Relaxed crystal structures

LaRuGe3 (I4mm), relaxed in r2SCAN+rVV10:
{"group": "I4mm", "cell": {"a": 4.416, "c": 10.113}, "sites": [["La", "2a", 0, 0, 0], ["Ru", "2a", 0, 0, 0.3404], ["Ge", "2a", 0, 0, 0.5744], ["Ge", "4b", 0, 0.5, 0.2397]]}

LaScSe3 (Pnma), no spin, relaxed in r2SCAN+rVV10:
{"group": "Pnma", "cell": {"a": 7.542, "b": 10.013, "c": 6.772}, "sites": [["La", "4c", 0.1029, 0.25, 0.9601], ["Sc", "4b", 0, 0, 0.5], ["Se", "4c", 0.4694, 0.25, 0.1239], ["Se", "8d", 0.3144, 0.0589, 0.6739]]}

LaLuSe3 (Cmcm), relaxed in r2SCAN+rVV10:
{"group": "Cmcm", "cell": {"a": 4.055, "b": 13.058, "c": 9.961}, "sites": [["Lu", "4a", 0, 0, 0], ["La", "4c", 0, 0.7474, 0.25], ["Se", "4c", 0, 0.082, 0.25], ["Se", "8f", 0, 0.3584, 0.0606]]}

LaLuTe3 (Cmcm), relaxed in PBE:
{"group": "Cmcm", "cell": {"a": 4.352, "b": 14.145, "c": 10.79}, "sites": [["Lu", "4a", 0, 0, 0], ["La", "4c", 0, 0.7502, 0.25], ["Te", "4c", 0, 0.0842, 0.25], ["Te", "8f", 0, 0.356, 0.0587]]}

LaYTe3 (Fddd), relaxed in r2SCAN+rVV10:
{"group": "Fddd", "origin": 1, "cell": {"a": 12.439, "b": 8.774, "c": 27.312}, "sites": [["La", "16g", 0, 0, 0.084], ["Y", "16g", 0, 0, 0.2503], ["Te", "16f", 0, 0.2547, 0], ["Te", "32h", -0.0071, 0.249, 0.1711]]}

LaYTe3 (Pnma), relaxed in r2SCAN+rVV10:
{"group": "Pnma", "cell": {"a": 12.205, "b": 4.443, "c": 11.816}, "sites": [["Y", "4c", 0.9865, 0.25, 0.3118], ["La", "4c", 0.3019, 0.25, 0.4958], ["Te", "4c", 0.0406, 0.25, 0.8698], ["Te", "4c", 0.888, 0.25, 0.5562], ["Te", "4c", 0.2293, 0.25, 0.2025]]}

LaBSe3 (Pna21), relaxed in r2SCAN+rVV10:
{"group": "Pna2_1", "cell": {"a": 8.016, "b": 6.318, "c": 9.417}, "sites": [["La", "4a", 0.3858, 0.0718, 0], ["B", "4a", 0.3539, 0.5986, 0.1705], ["Se", "4a", 0.5013, 0.5969, 0.0071], ["Se", "4a", 0.2011, 0.3619, 0.204], ["Se", "4a", 0.3232, 0.844, 0.2946]]}

SrLaSe3 (P21/c), relaxed in r2SCAN+rVV10:
{"group": "P2_1/c", "cell": {"a": 14.885, "b": 4.312, "c": 8.619, "beta": 89.79}, "sites": [["Se", "4e", -0.0018, 0.1736, 0.1152], ["La", "4e", 0.1601, 0.2232, 0.3741], ["Se", "4e", 0.202, 0.7384, 0.1278], ["Sr", "4e", 0.4014, 0.7495, 0.1256], ["Se", "4e", 0.3859, 0.2486, 0.3757]]}

LaWN3 (Pna21), relaxed in r2SCAN+rVV10:
{"group": "Pna2_1", "cell": {"a": 5.611, "b": 5.622, "c": 8.137}, "sites": [["La", "4a", 0.0185, 0.9961, 0.25], ["W", "4a", 0.5205, 0.0052, 0.0094], ["N", "4a", 0.4965, 0.0557, 0.2332], ["N", "4a", 0.265, 0.7287, 0.0118], ["N", "4a", 0.7156, 0.275, 0.9547]]}

LaBSe3 (P21/c), relaxed in r2SCAN+rVV10:
{"group": "P2_1/n", "cell": {"a": 9.37, "b": 7.942, "c": 6.429, "beta": 91.14}, "sites": [["La", "4e", 0.2457, 0.3835, 0.0631], ["B", "4e", 0.4094, 0.3472, 0.6011], ["Se", "4e", 0.2479, 0.5004, 0.6032], ["Se", "4e", 0.4423, 0.1963, 0.3645], ["Se", "4e", 0.5381, 0.3137, 0.841]]}
